Relaxed structures: Fm-3m YH2(111) on F-43m GaN(111)A

3 cells of YH2(111) on 4 of GaN(111)A, with [11-2] along [10-1]; the film is strained by +0.0% and +0.0% in the plane and +0.1% along its normal. The learned potential PET-MAD placed the film on the substrate, for up to three pairs of terminations. DFT then relaxed up to 6 Å on each side of the interface, with the rest of the substrate held and the rest of the film rigid, and the same atoms of each slab alone.

The interface (36 Ga, 24 H, 36 N and 12 Y atoms), relaxed in r2SCAN+rVV10:
108
Lattice="6.359 0 0 -3.1795 5.5071 0 0 0 48" pbc="T T F"
N 1.621 2.769 6.963
N 4.746 2.767 6.965
N 3.185 5.475 6.965
Ga 3.185 3.671 7.508
Ga 1.376 1.044 7.577
Ga 4.993 1.042 7.579
Ga 0.004 3.416 7.578
N 1.61 0.908 9.51
N 4.754 0.907 9.51
N 0.002 3.691 9.509
N 3.182 3.671 9.529
Ga 3.182 1.857 10.148
Ga -1.606 4.579 10.148
Ga 1.61 4.579 10.148
Ga 0.002 1.836 10.178
N 0 1.836 12.1
N 3.179 1.836 12.1
N -1.59 4.589 12.1
N 1.59 4.589 12.1
Ga 0 0 12.749
Ga 3.18 0 12.749
Ga -1.59 2.754 12.749
Ga 1.59 2.754 12.749
N 0 0 14.696
N 3.18 0 14.696
N -1.59 2.754 14.696
N 1.59 2.754 14.696
Ga 1.59 0.918 15.345
Ga 4.769 0.918 15.345
Ga 0 3.671 15.345
Ga 3.179 3.671 15.345
N 1.59 0.918 17.292
N 4.769 0.918 17.292
N 0 3.671 17.292
N 3.179 3.671 17.292
Ga 0 1.836 17.941
Ga 3.179 1.836 17.941
Ga -1.59 4.589 17.941
Ga 1.59 4.589 17.941
N 0 1.836 19.888
N 3.179 1.836 19.888
N -1.59 4.589 19.888
N 1.59 4.589 19.888
Ga 0 0 20.537
Ga 3.179 0 20.537
Ga -1.59 2.754 20.537
Ga 1.59 2.754 20.537
N 0 0 22.484
N 3.179 0 22.484
N -1.59 2.754 22.484
N 1.59 2.754 22.484
Ga 1.59 0.918 23.133
Ga 4.769 0.918 23.133
Ga 0 3.671 23.133
Ga 3.179 3.671 23.133
N 1.57 0.923 25.082
N 4.761 0.926 25.078
N 0.001 3.687 25.077
N 3.178 3.659 25.076
Ga 3.167 1.831 25.725
Ga -0.02 1.854 25.74
Ga -1.606 4.587 25.721
Ga 1.608 4.597 25.709
N 3.138 1.804 27.697
N -0.045 1.895 27.673
N -1.62 4.587 27.661
N 1.649 4.61 27.654
Ga 0.014 5.44 28.161
Ga 1.557 2.78 28.3
Ga 0.043 0.107 28.456
Ga 4.675 2.762 28.47
H 0.184 5.109 29.874
N 1.562 2.837 30.237
Y 2.573 1.129 31.116
Y -0.405 2.789 31.172
Y 2.576 4.53 31.171
H -1.584 4.648 31.837
H 4.756 0.958 31.857
H 0.776 1.39 32.432
H 3.221 2.807 32.43
H 0.77 4.213 32.478
H 2.684 0.905 33.431
H -0.638 2.805 33.459
H 2.695 4.728 33.456
Y 1.582 2.814 34.112
Y 4.752 0.972 34.181
Y -1.591 4.656 34.173
H 0.526 0.993 34.899
H 3.685 2.816 34.899
H 0.528 4.631 34.906
H 4.759 0.976 36.369
H 1.58 2.811 36.369
H -1.6 4.647 36.369
Y 0.518 0.975 37.113
Y 3.698 2.811 37.113
Y 0.518 4.647 37.113
H 2.639 0.976 37.884
H -0.541 2.812 37.884
H 2.639 4.647 37.884
H 0.518 0.974 39.401
H 3.698 2.809 39.401
H 0.518 4.645 39.401
Y 2.641 0.974 40.079
Y -0.539 2.809 40.079
Y 2.641 4.645 40.079
H 4.758 0.978 41.008
H 1.578 2.814 41.008
H -1.601 4.65 41.008

The strained slab of Fm-3m YH2(111) alone (24 H and 12 Y atoms), relaxed in r2SCAN+rVV10:
36
Lattice="6.359 0 0 -3.1795 5.5071 0 0 0 24" pbc="T T F"
H 0.5 0.997 6.654
H 3.68 2.833 6.654
H 0.5 4.668 6.654
Y 2.62 0.997 7.598
Y -0.56 2.833 7.598
Y 2.62 4.669 7.598
H 4.739 0.997 8.218
H 1.56 2.833 8.218
H -1.619 4.669 8.218
H 2.62 0.997 9.759
H -0.559 2.833 9.759
H 2.62 4.668 9.759
Y 4.74 0.996 10.498
Y 1.56 2.832 10.498
Y -1.619 4.667 10.498
H 0.5 0.996 11.268
H 3.68 2.832 11.268
H 0.5 4.668 11.268
H 4.742 0.998 12.746
H 1.562 2.834 12.746
H -1.617 4.67 12.746
Y 0.501 0.998 13.49
Y 3.681 2.834 13.49
Y 0.501 4.669 13.49
H 2.622 0.999 14.261
H -0.558 2.834 14.261
H 2.622 4.67 14.261
H 0.501 0.996 15.778
H 3.681 2.832 15.778
H 0.501 4.668 15.778
Y 2.624 0.996 16.456
Y -0.556 2.832 16.456
Y 2.624 4.668 16.456
H 4.741 1.001 17.385
H 1.561 2.837 17.385
H -1.618 4.673 17.385

The interface (36 Ga, 24 H, 36 N and 12 Y atoms), relaxed in r2SCAN+rVV10:
108
Lattice="6.359 0 0 -3.1795 5.5071 0 0 0 50.4" pbc="T T F"
Ga -1.561 2.764 7.323
N -1.587 2.752 9.252
N 0.002 0 9.374
N 3.179 0 9.374
N 1.591 2.751 9.375
Ga 1.591 0.917 9.78
Ga 4.771 0.885 9.84
Ga 0.03 3.687 9.842
Ga 3.155 3.686 9.839
N 1.592 0.918 11.846
N 4.771 0.925 11.847
N -0.004 3.667 11.848
N 3.188 3.667 11.846
Ga 0.008 1.832 12.447
Ga 3.177 1.832 12.446
Ga -1.588 4.595 12.446
Ga 1.592 4.589 12.446
N 0 1.836 14.415
N 3.179 1.836 14.415
N -1.59 4.589 14.415
N 1.59 4.589 14.415
Ga 0 0 15.063
Ga 3.18 0 15.063
Ga -1.59 2.754 15.063
Ga 1.59 2.754 15.063
N 0 0 17.011
N 3.18 0 17.011
N -1.59 2.754 17.011
N 1.59 2.754 17.011
Ga 1.59 0.918 17.659
Ga 4.769 0.918 17.659
Ga 0 3.671 17.659
Ga 3.179 3.671 17.659
N 1.59 0.918 19.607
N 4.769 0.918 19.607
N 0 3.671 19.607
N 3.179 3.671 19.607
Ga 0 1.836 20.256
Ga 3.179 1.836 20.256
Ga -1.59 4.589 20.256
Ga 1.59 4.589 20.256
N 0 1.836 22.203
N 3.179 1.836 22.203
N -1.59 4.589 22.203
N 1.59 4.589 22.203
Ga 0 0 22.852
Ga 3.179 0 22.852
Ga -1.59 2.754 22.852
Ga 1.59 2.754 22.852
N 0 0 24.799
N 3.179 0 24.799
N -1.59 2.754 24.799
N 1.59 2.754 24.799
Ga 1.59 0.918 25.448
Ga 4.769 0.918 25.448
Ga 0 3.671 25.448
Ga 3.179 3.671 25.448
N 1.573 0.925 27.393
N 4.754 0.908 27.409
N -0.014 3.673 27.399
N 3.15 3.669 27.404
Ga -0.018 1.828 28.021
Ga 3.163 1.826 28.009
Ga -1.615 4.601 28.016
Ga 1.569 4.592 28.082
N -1.644 4.606 29.924
N -0.03 1.843 29.971
N 3.166 1.816 29.991
N 1.537 4.592 30.058
Ga 1.572 2.747 30.517
Ga -1.605 2.798 30.453
Ga -0.092 5.473 30.762
Y 0.017 0.038 31.28
H -1.616 2.977 32.147
H 1.342 2.199 32.211
H 4.751 0.085 33
Y 3.294 1.719 33.295
Y 0.24 3.812 33.348
H 2.23 3.451 34.064
H -0.845 5.488 34.102
H -1.169 2.348 34.165
H 3.322 1.788 35.515
H 0.178 3.725 35.535
H -3.044 5.495 35.639
Y 2.231 0.02 36.3
Y -0.881 1.819 36.268
Y 2.298 3.676 36.295
H 4.389 0 37.009
H 1.206 1.848 37.027
H -1.959 3.66 37.002
H 2.275 0.002 38.518
H -0.905 1.837 38.518
H 2.275 3.673 38.518
Y 4.393 0.001 39.261
Y 1.213 1.837 39.261
Y -1.966 3.673 39.261
H 0.154 0.002 40.032
H 3.334 1.838 40.032
H 0.154 3.674 40.032
H 4.393 0 41.55
H 1.213 1.835 41.55
H -1.966 3.671 41.55
Y 0.157 0 42.228
Y 3.336 1.835 42.228
Y 0.156 3.671 42.228
H 2.273 0.005 43.156
H -0.906 1.84 43.156
H 2.273 3.676 43.156

The slab of F-43m GaN(111)A alone (36 Ga and 36 N atoms), relaxed in r2SCAN+rVV10:
72
Lattice="6.359 0 0 -3.1795 5.5071 0 0 0 36" pbc="T T F"
Ga -1.561 2.764 6.505
N -1.587 2.752 8.433
N 0.002 0 8.556
N 3.179 0 8.556
N 1.591 2.751 8.557
Ga 1.591 0.917 8.962
Ga 4.771 0.885 9.021
Ga 0.03 3.687 9.024
Ga 3.155 3.686 9.02
N 1.592 0.918 11.028
N 4.771 0.925 11.028
N -0.004 3.667 11.029
N 3.188 3.667 11.028
Ga 0.008 1.832 11.628
Ga 3.177 1.832 11.628
Ga -1.588 4.595 11.628
Ga 1.592 4.589 11.627
N 0 1.836 13.596
N 3.179 1.836 13.596
N -1.59 4.589 13.596
N 1.59 4.589 13.596
Ga 0 0 14.245
Ga 3.18 0 14.245
Ga -1.59 2.754 14.245
Ga 1.59 2.754 14.245
N 0 0 16.192
N 3.18 0 16.192
N -1.59 2.754 16.192
N 1.59 2.754 16.192
Ga 1.59 0.918 16.841
Ga 4.769 0.918 16.841
Ga 0 3.671 16.841
Ga 3.179 3.671 16.841
N 1.59 0.918 18.788
N 4.769 0.918 18.788
N 0 3.671 18.788
N 3.179 3.671 18.788
Ga 0 1.836 19.437
Ga 3.179 1.836 19.437
Ga -1.59 4.589 19.437
Ga 1.59 4.589 19.437
N 0 1.836 21.384
N 3.179 1.836 21.384
N -1.59 4.589 21.384
N 1.59 4.589 21.384
Ga 0 0 22.033
Ga 3.179 0 22.033
Ga -1.59 2.754 22.033
Ga 1.59 2.754 22.033
N 0 0 23.98
N 3.179 0 23.98
N -1.59 2.754 23.98
N 1.59 2.754 23.98
Ga 1.59 0.918 24.629
Ga 4.769 0.918 24.629
Ga 0 3.671 24.629
Ga 3.179 3.671 24.629
N 1.587 0.917 26.582
N 4.769 0.916 26.582
N -0.001 3.671 26.561
N 3.178 3.673 26.582
Ga 3.178 1.835 27.155
Ga -0.001 1.819 27.255
Ga -1.606 4.597 27.256
Ga 1.602 4.597 27.256
N -0.003 1.811 29.204
N 3.177 1.835 29.217
N -1.617 4.603 29.204
N 1.609 4.601 29.205
Ga -1.541 2.784 29.491
Ga 1.536 2.782 29.491
Ga -0.004 5.446 29.491
